Relaxed point defects in C37W35 (Cm)

Each is one defect in a periodic cell, named by the atoms that it adds and removes. Nearby atoms may have rearranged, and its site needn't be the most stable one. Unless it was free, the lattice is the bulk crystal's, which may come from another functional.

One interstitial H atom (C37HW35), relaxed in r2SCAN with the lattice free:
73
Lattice="0 -8.7201 0 7.5863 13.0802 0.0035 -0.0045 0 11.34" pbc="T T T"
W 2.529 -1.428 0.005
W 2.529 1.421 0.005
C 6.814 4.357 0.714
C 1.663 -5.83 1.397
C 1.663 -2.897 1.397
C 4.218 1.463 1.414
C 6.673 2.992 1.421
C 4.172 4.357 1.435
C 6.673 5.722 1.421
C 4.218 7.251 1.414
C 6.754 8.717 1.401
C 1.807 -0.003 1.503
W 2.51 -4.363 2.839
W 2.541 -1.456 2.841
W 2.541 1.449 2.841
W 7.581 7.243 2.83
W 5.069 8.717 2.836
W 7.581 10.191 2.83
W 0.031 -0.003 2.857
W 5.035 2.907 2.856
W 5.035 5.807 2.856
C 6.749 8.717 4.24
C 1.671 -5.815 4.252
C 1.671 -2.912 4.252
C 4.212 -1.45 4.262
C 1.683 -0.003 4.263
C 4.212 1.443 4.262
C 4.198 4.357 4.257
C 6.743 5.803 4.258
C 6.743 11.63 4.258
W 2.52 -4.363 5.673
W 2.526 -1.457 5.68
W 0.004 -0.003 5.693
W 2.526 1.451 5.68
W 5.056 2.906 5.68
W 5.056 5.807 5.68
W 7.582 7.261 5.671
W 5.056 8.717 5.673
W 7.582 10.173 5.671
C 1.682 -2.911 7.077
C 1.681 -0.003 7.102
C 4.212 1.447 7.087
C 1.682 2.904 7.077
C 4.21 4.357 7.082
C 6.745 5.804 7.099
C 4.212 7.266 7.087
C 6.735 8.717 7.082
C 6.745 11.629 7.099
W 2.523 -4.363 8.504
W 2.531 -1.452 8.51
W 5.05 -0.003 8.506
W 2.531 1.445 8.51
W 5.057 2.895 8.509
W 5.057 5.819 8.509
W 7.573 7.272 8.501
W 7.573 10.162 8.501
W 0.004 -0.003 8.584
C 1.67 -5.821 9.934
C 1.67 -2.905 9.934
C 1.778 -0.003 9.881
C 4.207 1.458 9.933
C 4.203 4.357 9.93
C 6.694 5.891 9.853
C 4.207 7.256 9.933
C 6.741 8.717 9.925
C 6.694 11.543 9.853
W 2.511 -4.363 11.34
W 5.046 2.915 11.339
H 7.568 4.357 11.305
W 5.046 5.799 11.339
W 7.558 7.256 11.316
W 5.055 8.717 11.34
W 7.558 10.178 11.316
